Relaxed point defects in ZnGa3ON3 (P1)

Each is one defect in a periodic cell, named by the atoms that it adds and removes. Nearby atoms may have rearranged, and its site needn't be the most stable one. Unless it was free, the lattice is the bulk crystal's, which may come from another functional.

One interstitial N atom (Ga36N37O12Zn12, charge -2, atomic moments summing to 0.8 μB), loosely relaxed in r2SCAN:
97
Lattice="9.5924 -5.5389 0.0004 0.0018 11.0775 0.0001 6.3851 -0.0126 10.3934" pbc="T T T"
Ga 7.952 -2.82 0.018
Ga 9.503 -0.009 0.047
Ga 1.52 2.678 0.03
Ga 7.937 2.707 0.027
Zn 3.219 5.481 0.016
Ga 6.304 5.49 0.046
Ga 4.724 8.197 0.028
Ga 1.577 8.317 0.031
Ga 3.299 0.029 0.124
Ga 4.762 2.637 0.148
N 5.159 0.586 1.096
N 7.941 -2.875 1.945
N 9.604 0.009 1.952
N 7.866 2.713 1.969
N 1.494 2.755 1.98
N 6.379 5.581 1.965
N 1.486 8.24 1.964
N 4.734 8.328 1.975
N 3.031 0.024 2.071
N 4.611 2.891 2.08
O 9.427 5.517 2.054
O 3.055 5.612 2.068
Zn 8.124 -1.067 2.625
Ga 11.103 -0.945 2.649
Ga 4.751 -0.846 2.618
Ga 6.167 1.762 2.575
Ga 9.496 1.811 2.622
Zn 11.096 4.538 2.598
Zn 4.764 4.692 2.611
Ga 6.346 7.394 2.63
Ga 3.098 7.473 2.642
Ga 9.499 -3.708 2.652
Ga 3.115 1.859 2.668
Ga 7.833 4.549 2.655
O 6.541 -0.147 3.017
N 9.499 -3.776 4.573
N 4.625 -0.911 4.607
N 11.149 -0.9 4.573
N 3.123 1.822 4.609
N 9.537 1.802 4.557
N 6.238 1.902 4.578
N 7.922 4.633 4.578
N 3.091 7.361 4.562
N 6.367 7.361 4.574
O 4.725 4.644 4.71
O 11.078 4.572 4.692
O 8.076 -1.047 4.791
Ga 6.294 0.007 5.044
Zn 11.097 -2.788 5.181
Ga 12.679 0.034 5.241
Ga 4.692 2.706 5.233
Zn 7.892 2.731 5.159
Ga 11.099 2.677 5.222
Ga 6.383 5.566 5.25
Zn 4.733 8.313 5.16
Ga 9.595 0.017 5.26
Ga 9.468 5.523 5.275
Ga 12.737 5.56 5.264
Ga 7.95 8.193 5.27
N 6.411 -0.021 7.08
N 9.501 0.017 7.16
N 12.786 -0.004 7.154
N 4.709 2.74 7.182
N 11.122 2.736 7.152
N 6.296 5.53 7.168
N 9.578 5.501 7.195
N 12.664 5.518 7.19
N 7.945 8.261 7.206
O 11.109 -2.909 7.255
O 7.932 2.678 7.269
O 4.759 8.219 7.26
Zn 11.124 -0.93 7.71
Zn 4.766 10.196 7.732
Ga 12.741 -3.767 7.835
Ga 14.337 -0.952 7.81
Ga 7.959 -0.927 7.83
Ga 6.302 1.756 7.797
Ga 9.559 1.789 7.85
Ga 12.707 1.803 7.808
Zn 7.929 4.614 7.804
Ga 6.366 7.323 7.841
Ga 11.137 4.562 7.871
Ga 9.497 7.293 7.884
O 11.026 -1.181 9.647
N 14.396 -1.013 9.749
N 6.323 1.844 9.728
N 12.773 1.902 9.689
N 12.73 -3.758 9.771
N 8.064 -0.962 9.781
N 9.508 1.848 9.761
N 11.189 4.486 9.799
O 14.313 4.551 9.849
N 9.513 7.335 9.795
N 6.35 7.36 9.773
O 7.871 4.531 9.862
Zn 12.782 -0.088 10.242
Zn 6.449 -0.021 10.377

One interstitial Zn atom (Ga36N36O12Zn13, charge +2), relaxed in r2SCAN:
97
Lattice="9.5924 -5.5389 0.0004 0.0018 11.0775 0.0001 6.3851 -0.0126 10.3934" pbc="T T T"
Ga 9.48 -0.008 0.031
Ga 7.914 2.683 0.037
Zn 3.21 5.523 0.019
Zn 9.585 5.526 0
Ga 7.971 -2.784 0.084
Ga 3.101 -0.034 0.06
Ga 1.54 2.692 0.052
Ga 4.754 2.725 0.056
Ga 6.293 5.504 0.085
Ga 4.732 8.231 0.056
Ga 1.523 8.29 0.085
N 9.55 0.023 1.939
N 7.933 -2.853 2.012
N 3.192 -0.024 1.985
N 1.549 2.749 2.026
N 4.732 2.683 1.99
N 7.924 2.725 1.977
N 6.366 5.53 1.986
N 1.522 8.216 2.003
N 4.754 8.264 1.993
O 6.296 -0.01 2.062
O 9.467 5.513 2.092
O 3.109 5.552 2.059
Ga 9.501 -3.71 2.625
Ga 4.729 -0.982 2.623
Zn 7.992 -0.982 2.576
Ga 11.084 -0.873 2.565
Ga 3.178 1.781 2.606
Ga 9.53 1.817 2.646
Zn 4.778 4.547 2.583
Ga 7.854 4.544 2.63
Ga 6.354 7.337 2.648
Zn 1.59 10.079 2.55
Ga 6.317 1.846 2.655
Ga 3.126 7.415 2.658
N 4.834 -0.973 4.55
N 11.133 -0.762 4.502
N 9.553 -3.8 4.605
N 3.141 1.743 4.604
N 6.282 1.766 4.575
N 9.541 1.808 4.58
N 7.847 4.553 4.556
N 6.404 7.31 4.582
N 3.132 7.354 4.579
Zn 11.158 -2.604 4.659
O 7.961 -0.984 4.685
O 4.712 4.556 4.687
O 11.13 4.554 4.677
Ga 11.125 2.637 5.23
Zn 7.906 2.686 5.209
Ga 9.364 5.398 5.168
Zn 4.78 8.234 5.193
Ga 3.31 10.946 5.162
Ga 6.33 -0.015 5.27
Ga 9.562 0.031 5.268
Ga 12.702 0.032 5.264
Ga 4.736 2.654 5.256
Ga 6.352 5.529 5.261
Ga 7.948 8.195 5.253
Zn 11.121 6.734 6.179
N 9.627 5.567 7.138
N 12.631 5.572 7.124
N 6.373 -0.007 7.19
N 9.476 -0.022 7.179
N 12.785 -0.022 7.175
N 4.762 2.742 7.187
N 11.126 2.718 7.171
N 6.294 5.53 7.176
N 7.911 8.287 7.186
O 7.95 2.69 7.302
O 4.718 8.229 7.283
O 11.136 -2.883 7.475
Zn 11.131 -0.888 7.802
Ga 14.34 -0.946 7.849
Zn 7.933 4.638 7.807
Zn 14.326 4.634 7.803
Ga 6.335 7.329 7.838
Ga 7.925 -0.944 7.861
Ga 6.33 1.788 7.88
Ga 9.561 1.767 7.854
Ga 12.696 1.769 7.862
Ga 11.138 4.514 7.884
Ga 12.875 -3.726 7.968
Ga 9.385 7.356 7.989
N 12.751 -3.743 9.847
N 7.969 -1.002 9.792
N 14.367 -1.008 9.777
N 9.53 1.8 9.792
N 12.714 1.846 9.77
N 6.334 1.854 9.797
N 11.175 4.529 9.788
N 6.326 7.358 9.769
O 11.077 -1.012 9.874
O 7.891 4.538 9.867
O 14.261 4.535 9.854
N 9.5 7.387 9.85
Zn 12.784 -0.022 10.391

One interstitial Ga atom (Ga37N36O12Zn12, charge +3), loosely relaxed in r2SCAN:
97
Lattice="9.5924 -5.5389 0.0004 0.0018 11.0775 0.0001 6.3851 -0.0126 10.3934" pbc="T T T"
Ga 9.476 0 0.024
Ga 7.91 2.684 0.034
Zn 3.216 5.528 0.021
Zn 9.581 5.527 0.002
Ga 7.976 -2.78 0.097
Ga 3.102 -0.036 0.06
Ga 1.542 2.698 0.061
Ga 4.753 2.724 0.064
Ga 6.289 5.503 0.09
Ga 4.732 8.231 0.065
Ga 1.517 8.294 0.089
N 9.54 0.032 1.93
N 7.942 -2.858 2.03
N 3.198 -0.032 1.993
N 4.724 2.68 2.006
N 7.919 2.724 1.973
N 6.361 5.528 1.987
N 1.522 8.214 2.006
N 4.76 8.26 1.994
O 6.3 -0.012 2.058
N 1.551 2.758 2.054
O 9.464 5.509 2.109
O 3.119 5.558 2.053
Ga 11.084 -0.83 2.545
Zn 1.589 10.075 2.541
Ga 9.505 -3.722 2.626
Ga 4.745 -0.99 2.615
Zn 7.995 -0.98 2.577
Ga 3.179 1.767 2.602
Ga 9.523 1.823 2.646
Zn 4.776 4.546 2.59
Ga 7.843 4.535 2.624
Ga 6.317 1.841 2.654
Ga 6.357 7.332 2.654
Ga 3.128 7.418 2.66
Zn 11.166 -2.563 4.527
N 4.863 -0.994 4.543
N 11.132 -0.729 4.488
N 6.261 1.756 4.575
N 9.533 1.814 4.581
N 7.82 4.534 4.551
N 6.424 7.3 4.586
N 3.136 7.359 4.581
N 9.602 -3.828 4.656
O 7.97 -0.992 4.69
N 3.094 1.712 4.657
O 4.7 4.542 4.694
O 11.132 4.561 4.688
Ga 3.338 10.891 5.143
Ga 11.124 2.625 5.233
Zn 7.889 2.668 5.213
Ga 9.34 5.345 5.151
Zn 4.794 8.215 5.194
Ga 6.342 -0.02 5.273
Ga 9.559 0.036 5.271
Ga 12.704 0.036 5.266
Ga 4.729 2.645 5.273
Ga 6.339 5.521 5.265
Ga 7.957 8.193 5.266
Ga 11.128 6.755 6.129
N 9.68 5.615 7.095
N 12.575 5.617 7.084
N 6.365 0.003 7.194
N 9.476 -0.021 7.183
N 12.787 -0.026 7.177
N 4.77 2.745 7.197
N 11.124 2.718 7.173
N 6.3 5.537 7.179
N 7.904 8.297 7.19
O 7.958 2.705 7.305
O 4.709 8.243 7.282
O 11.137 -2.93 7.404
Zn 11.132 -0.886 7.797
Zn 7.932 4.644 7.813
Zn 14.327 4.637 7.806
Ga 6.327 7.339 7.839
Ga 7.921 -0.934 7.868
Ga 14.345 -0.942 7.856
Ga 6.343 1.798 7.892
Ga 9.561 1.768 7.864
Ga 12.694 1.767 7.865
Ga 11.137 4.503 7.89
Ga 12.902 -3.715 7.991
Ga 9.358 7.371 8.005
N 7.966 -0.999 9.798
N 14.367 -1.009 9.78
N 9.529 1.801 9.804
N 12.709 1.847 9.772
N 6.337 1.857 9.81
N 11.174 4.529 9.786
O 14.252 4.542 9.843
N 6.324 7.365 9.766
N 12.751 -3.74 9.855
O 11.074 -1.021 9.859
O 7.898 4.544 9.865
N 9.502 7.392 9.851
Zn 12.784 -0.022 10.388

One interstitial Ga atom (Ga37N36O12Zn12, charge +1), loosely relaxed in r2SCAN:
97
Lattice="9.5924 -5.5389 0.0004 0.0018 11.0775 0.0001 6.3851 -0.0126 10.3934" pbc="T T T"
Ga 7.963 -2.818 0.01
Ga 9.506 -0.039 0.038
Ga 1.548 2.66 0.007
Ga 6.329 5.496 0.026
Ga 1.573 8.25 0.011
Ga 4.736 8.197 0.019
Zn 5.115 0.623 1.435
N 7.943 -2.867 1.937
N 9.574 -0.03 1.946
N 6.408 5.493 1.945
N 1.562 8.196 1.946
N 3.257 -0.048 1.962
N 4.798 2.584 1.969
N 1.554 2.707 1.958
N 7.986 2.74 1.96
O 3.096 5.459 2.049
O 9.531 5.523 2.028
N 4.746 8.2 1.977
Zn 4.811 4.52 2.535
Zn 1.601 10.058 2.548
Ga 9.517 -3.698 2.631
Zn 7.994 -1.019 2.59
Ga 11.074 -0.998 2.638
Ga 9.579 1.784 2.615
Ga 7.948 4.585 2.63
Ga 3.117 7.318 2.624
Ga 6.387 7.305 2.613
Ga 3.102 1.813 2.689
Ga 4.633 -1.21 2.905
O 6.329 -0.039 2.931
Ga 6.488 2.001 2.898
N 9.516 -3.77 4.542
N 9.563 1.778 4.541
N 7.967 4.611 4.547
N 3.11 7.304 4.541
N 6.39 7.31 4.54
N 11.132 -0.942 4.554
N 3.174 1.773 4.587
O 4.738 4.564 4.628
O 11.129 4.568 4.639
O 7.988 -1.02 4.717
N 6.333 1.903 4.757
N 4.648 10.074 4.76
Zn 11.123 -2.823 5.169
Ga 6.286 -0.013 5.152
Ga 9.579 -0.012 5.228
Ga 12.682 -0.029 5.2
Ga 11.128 2.657 5.186
Ga 6.411 5.518 5.212
Ga 9.495 5.53 5.242
Zn 4.761 8.17 5.223
Ga 7.953 8.18 5.227
Ga 4.704 2.686 5.278
Zn 8.015 2.769 5.272
Ga 12.736 5.532 5.311
N 6.393 -0.032 7.12
N 9.481 -0.022 7.137
N 12.797 -0.033 7.119
N 11.128 2.728 7.123
N 6.309 5.497 7.126
O 11.136 -2.921 7.235
N 4.713 2.717 7.195
N 9.589 5.498 7.159
N 12.674 5.51 7.21
N 7.953 8.241 7.164
O 7.963 2.667 7.324
O 4.797 8.183 7.257
Zn 11.126 -0.958 7.625
Ga 12.729 1.795 7.712
Zn 4.759 10.151 7.735
Ga 12.75 -3.777 7.848
Ga 7.929 -0.973 7.777
Ga 6.313 1.75 7.809
Ga 9.583 1.752 7.812
Ga 4.766 4.569 7.755
Zn 7.946 4.618 7.789
Ga 11.132 4.565 7.824
Ga 6.397 7.281 7.818
Ga 9.515 7.291 7.841
O 11.051 -1.119 9.635
N 12.789 1.868 9.602
N 7.967 -1.036 9.733
N 14.367 -1.001 9.702
N 6.338 1.845 9.736
N 12.739 -3.751 9.778
N 9.565 1.775 9.763
N 11.186 4.527 9.766
O 14.298 4.513 9.84
N 6.354 7.314 9.758
N 9.537 7.349 9.758
O 7.876 4.508 9.856
Ga 12.789 -0.063 10.155
Ga 9.485 -0.106 10.342
Zn 6.394 -0.029 10.343
Ga 11.19 2.728 10.342
Ga 14.339 2.666 10.393
Zn 9.581 5.484 10.372

One interstitial Ga atom (Ga37N36O12Zn12, charge +2, atomic moments summing to 0.8 μB), loosely relaxed in r2SCAN:
97
Lattice="9.5924 -5.5389 0.0004 0.0018 11.0775 0.0001 6.3851 -0.0126 10.3934" pbc="T T T"
Ga 7.956 -2.832 0.031
Ga 1.533 2.672 0.025
Ga 7.965 2.679 0.027
Ga 6.325 5.501 0.04
Ga 1.566 8.24 0.029
Ga 4.733 8.171 0.031
Ga 9.515 -0.037 0.055
Zn 5.045 0.7 1.275
N 7.941 -2.88 1.949
N 3.27 -0.042 1.94
N 9.594 -0.03 1.96
N 4.796 2.595 1.959
N 1.559 2.709 1.972
N 7.991 2.734 1.972
N 6.409 5.49 1.954
O 9.534 5.518 2.042
N 1.571 8.192 1.962
N 4.754 8.205 1.981
O 3.11 5.466 2.062
Ga 9.52 -3.701 2.639
Zn 8.029 -1.036 2.59
O 6.328 -0.038 2.556
Ga 9.586 1.781 2.63
Zn 4.815 4.524 2.558
Ga 7.946 4.579 2.641
Ga 3.129 7.324 2.647
Ga 6.386 7.3 2.628
Zn 1.606 10.055 2.55
Ga 11.094 -0.995 2.657
Ga 3.105 1.814 2.696
Ga 4.672 -1.175 2.854
Ga 6.484 1.96 2.858
N 9.518 -3.765 4.549
N 11.139 -0.942 4.579
N 3.181 1.768 4.589
N 9.569 1.778 4.556
N 7.968 4.602 4.556
O 11.149 4.566 4.639
N 3.123 7.302 4.57
N 6.387 7.308 4.551
N 4.709 -0.976 4.707
O 7.949 -0.996 4.692
N 6.342 1.828 4.71
O 4.744 4.548 4.654
Zn 11.131 -2.831 5.176
Ga 9.576 -0.011 5.23
Ga 12.691 -0.033 5.234
Ga 11.133 2.657 5.196
Ga 6.42 5.518 5.219
Ga 9.499 5.528 5.238
Zn 4.772 8.197 5.22
Ga 7.949 8.18 5.225
Ga 6.301 -0.027 5.25
Ga 4.728 2.657 5.264
Zn 8.002 2.754 5.256
Ga 12.765 5.523 5.295
N 9.467 -0.026 7.145
N 11.126 2.732 7.14
N 6.315 5.501 7.133
N 6.387 -0.034 7.172
N 12.794 -0.04 7.186
N 4.728 2.707 7.185
N 9.588 5.501 7.154
N 12.684 5.505 7.194
N 7.947 8.243 7.162
O 11.14 -2.919 7.251
O 7.953 2.665 7.314
O 4.78 8.192 7.276
Zn 11.099 -0.973 7.618
Ga 12.722 1.813 7.719
Ga 4.799 4.547 7.749
Ga 12.758 -3.785 7.842
Ga 7.924 -0.987 7.795
Ga 6.318 1.755 7.836
Ga 9.57 1.756 7.809
Zn 7.953 4.619 7.789
Ga 11.132 4.583 7.813
Zn 14.34 4.618 7.778
Ga 6.392 7.284 7.822
Ga 9.509 7.289 7.837
O 11.066 -1.094 9.696
N 7.937 -1.049 9.742
N 14.375 -1.012 9.72
N 12.759 1.86 9.659
N 12.739 -3.752 9.775
N 6.332 1.844 9.755
N 9.548 1.783 9.764
N 11.177 4.562 9.754
N 6.345 7.31 9.764
N 9.53 7.362 9.754
O 7.875 4.511 9.858
O 14.283 4.502 9.856
Ga 12.784 -0.083 9.959
Ga 9.421 -0.1 10.337
Ga 11.143 2.792 10.336
Zn 9.566 5.503 10.385
Zn 6.377 11.047 10.363

O in place of one Zn atom (Ga36N36O13Zn11, charge +2), loosely relaxed in r2SCAN:
96
Lattice="9.5924 -5.5389 0.0004 0.0018 11.0775 0.0001 6.3851 -0.0126 10.3934" pbc="T T T"
Ga 7.946 -2.796 0.04
Zn 6.394 -0.002 0.009
Ga 9.491 -0.01 0.036
Ga 4.757 2.742 0.033
Ga 7.925 2.698 0.047
Ga 4.732 8.234 0.04
Ga 3.098 -0.022 0.056
Ga 6.303 5.52 0.068
Ga 1.551 8.287 0.055
N 1.544 2.723 1.929
N 7.929 -2.842 1.975
N 3.169 0.009 1.977
N 9.574 -0.001 1.981
N 4.729 2.693 1.969
N 7.94 2.741 2.002
N 6.388 5.544 1.991
N 1.526 8.227 1.99
N 4.74 8.281 2.006
O 6.279 0.005 2.09
O 3.077 5.517 2.105
O 9.486 5.547 2.07
Zn 7.966 -0.981 2.548
Ga 11.086 -0.995 2.486
Zn 4.8 4.554 2.55
Ga 9.523 -3.668 2.589
Ga 4.679 -0.951 2.644
Ga 3.144 1.824 2.574
Ga 9.548 1.815 2.631
Ga 6.311 1.87 2.647
Ga 3.116 7.404 2.634
Ga 6.356 7.36 2.633
Zn 1.584 10.095 2.556
Ga 7.901 4.586 2.652
N 9.521 -3.703 4.526
N 3.136 1.86 4.526
N 11.151 -1.206 4.559
N 4.686 -0.876 4.581
N 9.579 1.748 4.575
N 6.276 1.823 4.579
N 7.989 4.657 4.586
N 3.096 7.291 4.566
N 6.393 7.366 4.581
O 7.911 -0.949 4.67
O 4.76 4.597 4.674
O 11.129 4.567 4.675
O 11.151 -2.432 5.029
Zn 7.943 2.748 5.192
Ga 11.13 2.661 5.249
Zn 4.735 8.29 5.195
Ga 6.249 0.018 5.273
Ga 9.466 0.013 5.311
Ga 12.804 0.022 5.319
Ga 4.724 2.718 5.269
Ga 6.426 5.567 5.272
Ga 9.546 5.56 5.294
Ga 12.716 5.57 5.281
Ga 7.94 8.248 5.272
N 6.381 -0.021 7.177
N 9.491 -0.035 7.186
N 12.771 -0.025 7.196
N 4.719 2.74 7.184
N 11.13 2.737 7.175
N 6.284 5.522 7.175
N 9.59 5.535 7.194
N 12.675 5.537 7.177
N 7.937 8.274 7.192
O 7.937 2.666 7.271
O 4.733 8.207 7.268
O 11.127 -2.854 7.507
Zn 11.132 -0.935 7.833
Ga 6.294 1.779 7.848
Ga 9.566 1.778 7.835
Zn 7.942 4.636 7.791
Zn 14.317 4.633 7.8
Ga 6.359 7.318 7.844
Ga 12.738 -3.752 7.866
Ga 7.924 -0.961 7.862
Ga 14.339 -0.961 7.863
Ga 12.698 1.789 7.869
Ga 11.14 4.59 7.854
Ga 9.516 7.33 7.89
N 12.737 -3.739 9.807
N 7.973 -0.996 9.786
N 14.368 -0.995 9.79
N 9.537 1.803 9.766
N 6.316 1.851 9.759
N 12.727 1.854 9.776
N 11.18 4.539 9.786
N 6.332 7.355 9.782
N 9.511 7.387 9.815
O 11.08 -0.99 9.904
O 7.882 4.54 9.871
O 14.274 4.533 9.868
Ga 7.914 2.67 10.367
Zn 9.593 5.519 10.376
Zn 6.378 11.057 10.38

O in place of one Zn atom (Ga36N36O13Zn11, charge -2), loosely relaxed in r2SCAN:
96
Lattice="9.5924 -5.5389 0.0004 0.0018 11.0775 0.0001 6.3851 -0.0126 10.3934" pbc="T T T"
Ga 3.097 -0.026 0.048
Ga 7.934 2.686 0.038
Zn 3.176 5.543 0.02
Ga 4.721 8.236 0.037
Ga 1.548 8.295 0.023
Ga 7.946 -2.731 0.08
Zn 6.426 0.012 0.071
Ga 9.5 0.001 0.071
Ga 1.532 2.707 0.058
Ga 4.758 2.749 0.058
Ga 6.291 5.516 0.054
N 9.682 0.061 1.896
N 7.928 -3.062 1.995
N 3.172 -0.009 1.971
O 6.149 0.08 1.996
N 1.55 2.729 1.993
N 4.726 2.694 1.981
N 7.935 2.725 1.981
N 6.361 5.478 1.96
O 9.49 5.466 2.038
N 1.531 8.243 1.957
N 4.73 8.267 1.982
O 3.099 5.528 2.085
Ga 3.165 1.803 2.635
Ga 6.318 1.823 2.647
Ga 9.545 1.769 2.621
Zn 4.757 4.539 2.582
Ga 7.887 4.548 2.65
Ga 6.28 7.274 2.644
Ga 3.093 7.396 2.64
Zn 1.604 10.078 2.571
Ga 9.579 -3.757 2.654
Ga 10.997 -0.961 2.663
Ga 4.741 -0.949 2.651
O 7.938 -1.985 3.021
N 9.538 -3.793 4.559
N 4.743 -0.903 4.589
N 11.121 -0.91 4.592
N 3.164 1.804 4.577
N 6.293 1.822 4.579
N 9.576 1.823 4.57
N 7.937 4.614 4.576
N 3.107 7.341 4.567
N 6.329 7.292 4.559
O 4.722 4.579 4.685
O 11.142 4.58 4.681
Ga 7.929 -2.741 4.938
O 7.93 -0.823 5.092
Zn 11.118 -2.798 5.181
Ga 12.668 0.006 5.247
Ga 4.726 2.679 5.236
Zn 7.939 2.724 5.181
Ga 11.132 2.681 5.231
Zn 4.751 8.282 5.168
Ga 6.283 0.034 5.282
Ga 9.579 0.036 5.271
Ga 6.393 5.541 5.256
Ga 9.477 5.535 5.262
Ga 12.786 5.551 5.251
N 7.936 8.271 7.077
N 6.336 0.024 7.229
N 9.533 0.023 7.212
N 12.785 -0.003 7.168
N 4.721 2.753 7.18
N 11.134 2.75 7.176
N 6.287 5.519 7.166
N 9.581 5.519 7.178
N 12.673 5.533 7.173
O 11.134 -2.859 7.29
O 7.93 2.673 7.295
O 4.733 8.219 7.266
Ga 7.942 -0.95 7.731
Ga 12.754 -3.753 7.845
Zn 11.146 -0.896 7.818
Ga 14.331 -0.936 7.843
Zn 7.933 4.636 7.797
Ga 11.13 4.595 7.842
Zn 14.316 4.63 7.803
Ga 6.392 7.339 7.781
Ga 9.47 7.338 7.812
Ga 6.288 1.802 7.887
Ga 9.567 1.794 7.86
Ga 12.704 1.787 7.853
N 7.985 -0.994 9.72
N 6.332 7.371 9.726
N 9.522 7.396 9.745
N 12.736 -3.723 9.788
N 14.372 -0.974 9.766
N 9.531 1.822 9.793
N 6.313 1.879 9.804
N 12.721 1.868 9.759
O 7.892 4.524 9.834
N 11.161 4.55 9.775
O 11.087 -1.005 9.868
O 14.269 4.537 9.868
Zn 6.398 -0.023 10.353

O in place of one Zn atom (Ga36N36O13Zn11, charge +1, atomic moments summing to 0.7 μB), loosely relaxed in r2SCAN:
96
Lattice="9.5924 -5.5389 0.0004 0.0018 11.0775 0.0001 6.3851 -0.0126 10.3934" pbc="T T T"
Ga 7.943 -2.791 0.045
Zn 6.396 0 0.012
Ga 4.754 2.748 0.022
Ga 7.924 2.695 0.049
Ga 4.722 8.232 0.034
Ga 3.096 -0.013 0.062
Ga 9.501 -0.015 0.053
Ga 6.304 5.523 0.072
Ga 1.545 8.289 0.062
N 1.518 2.722 1.918
N 7.917 -2.84 1.976
N 3.158 0.032 1.995
N 9.595 -0.015 1.985
N 4.725 2.7 1.961
N 7.938 2.728 2.005
N 6.387 5.544 1.991
N 1.52 8.233 1.999
N 4.727 8.291 2.006
O 6.276 0.004 2.093
O 3.088 5.525 2.075
O 9.468 5.533 2.056
Ga 9.508 -3.676 2.583
Zn 7.977 -0.979 2.558
Ga 11.109 -1.008 2.565
Ga 9.552 1.794 2.644
Ga 3.123 1.862 2.552
Ga 6.302 1.869 2.648
Zn 4.793 4.564 2.557
Zn 11.164 4.562 2.558
Ga 3.111 7.398 2.642
Ga 6.342 7.364 2.635
Ga 4.669 -0.943 2.651
Ga 7.889 4.572 2.664
N 11.318 -1.176 4.531
N 3.021 2.103 4.529
N 9.366 7.252 4.494
N 4.661 -0.827 4.584
N 9.598 1.694 4.585
N 6.255 1.819 4.576
N 7.958 4.609 4.595
N 3.102 7.29 4.571
N 6.361 7.37 4.582
O 7.935 -0.956 4.674
O 4.788 4.619 4.672
O 11.126 4.585 4.677
O 11.43 -2.615 4.976
Ga 11.136 2.648 5.244
Zn 7.954 2.694 5.185
Zn 4.711 8.316 5.186
Ga 12.695 -5.449 5.268
Ga 9.609 -0.1 5.279
Ga 6.261 0.021 5.268
Ga 12.763 -0.015 5.295
Ga 4.745 2.763 5.271
Ga 9.501 5.506 5.304
Ga 6.418 5.571 5.269
Ga 7.905 8.247 5.274
N 6.385 -0.02 7.176
N 9.507 -0.045 7.173
N 12.784 -0.013 7.196
N 11.132 2.742 7.172
N 4.718 2.751 7.186
N 6.291 5.531 7.178
N 9.583 5.533 7.201
N 12.668 5.569 7.163
N 7.936 8.275 7.194
O 7.934 2.661 7.273
O 4.734 8.224 7.275
O 11.116 -2.846 7.58
Zn 11.148 -0.929 7.833
Ga 6.289 1.779 7.844
Ga 9.567 1.764 7.817
Zn 7.936 4.628 7.794
Ga 11.139 4.596 7.844
Zn 14.312 4.647 7.789
Ga 6.359 7.326 7.847
Ga 12.728 -3.727 7.878
Ga 7.941 -0.956 7.851
Ga 14.342 -0.942 7.864
Ga 12.704 1.788 7.863
Ga 9.512 7.331 7.902
N 12.74 -3.737 9.818
N 7.975 -0.992 9.785
N 14.373 -0.99 9.794
N 6.307 1.85 9.753
N 9.533 1.806 9.757
N 12.724 1.856 9.775
N 11.183 4.546 9.776
N 6.329 7.354 9.786
N 9.496 7.382 9.827
O 11.077 -0.983 9.926
O 7.88 4.533 9.861
O 14.27 4.532 9.862
Ga 7.903 2.669 10.368
Zn 9.587 5.515 10.384
Zn 15.967 5.517 10.376

O in place of one Zn atom (Ga36N36O13Zn11, charge -1, atomic moments summing to 0.8 μB), loosely relaxed in r2SCAN:
96
Lattice="9.5924 -5.5389 0.0004 0.0018 11.0775 0.0001 6.3851 -0.0126 10.3934" pbc="T T T"
Ga 1.529 2.696 0.049
Ga 7.919 2.682 0.046
Zn 3.176 5.525 0.022
Ga 6.291 5.516 0.048
Ga 4.72 8.237 0.04
Ga 1.544 8.276 0.041
Ga 3.095 -0.026 0.058
Zn 6.41 0.003 0.068
Ga 9.474 -0.029 0.066
Ga 4.753 2.745 0.056
N 7.988 -2.965 1.927
N 9.67 0.033 1.914
N 3.153 -0.004 1.978
O 6.124 0.091 1.994
N 1.55 2.727 1.99
N 4.725 2.717 1.984
N 7.926 2.73 1.989
N 6.394 5.543 1.963
N 1.518 8.217 1.974
N 4.738 8.281 1.985
O 3.094 5.528 2.088
O 9.487 5.484 2.057
Ga 3.168 1.811 2.638
Ga 9.521 1.771 2.643
Zn 4.782 4.567 2.573
Ga 6.311 7.335 2.643
Ga 3.102 7.393 2.648
Zn 1.595 10.068 2.575
Ga 9.588 -3.751 2.668
O 8.124 -1.763 2.652
Ga 11.031 -0.979 2.676
Ga 4.714 -0.933 2.652
Ga 6.306 1.829 2.654
Ga 7.888 4.555 2.657
N 9.512 -3.757 4.573
N 4.738 -0.906 4.586
N 11.12 -0.911 4.596
N 3.165 1.806 4.579
N 6.302 1.805 4.584
N 9.562 1.802 4.58
N 7.937 4.626 4.579
N 3.111 7.342 4.572
N 6.379 7.356 4.558
O 4.736 4.596 4.68
O 11.13 4.582 4.681
O 7.926 -0.913 4.975
Zn 11.13 -2.796 5.191
Ga 4.736 2.678 5.23
Zn 7.934 2.735 5.186
Ga 11.123 2.672 5.232
Ga 6.396 5.565 5.245
Zn 4.747 8.287 5.177
Ga 7.949 8.279 5.18
Ga 6.299 0.004 5.266
Ga 9.557 0.008 5.27
Ga 12.667 0.006 5.25
Ga 9.48 5.539 5.266
Ga 12.786 5.548 5.25
N 6.354 -0.001 7.21
N 9.502 0.002 7.205
N 12.775 -0.009 7.168
N 4.723 2.746 7.176
N 11.128 2.741 7.175
N 6.283 5.528 7.157
N 9.579 5.518 7.182
N 12.672 5.525 7.169
N 7.933 8.262 7.164
O 11.122 -2.864 7.291
O 7.93 2.674 7.293
O 4.735 8.212 7.275
Ga 12.746 -3.759 7.826
Ga 7.934 -0.95 7.803
Zn 11.133 -0.898 7.814
Ga 14.326 -0.937 7.825
Zn 7.926 4.633 7.795
Ga 11.131 4.586 7.841
Zn 14.318 4.629 7.798
Ga 6.368 7.323 7.826
Ga 6.296 1.786 7.86
Ga 9.562 1.784 7.852
Ga 12.698 1.783 7.856
Ga 9.487 7.318 7.855
N 12.72 -3.732 9.768
N 7.975 -1.006 9.761
N 14.355 -0.985 9.755
N 9.529 1.813 9.789
N 6.32 1.858 9.779
N 12.716 1.86 9.762
O 7.875 4.523 9.844
N 11.163 4.546 9.778
N 6.322 7.348 9.762
N 9.521 7.384 9.774
O 11.073 -1.01 9.865
O 14.267 4.533 9.871
Ga 14.321 -2.78 10.375
Zn 6.39 11.049 10.374
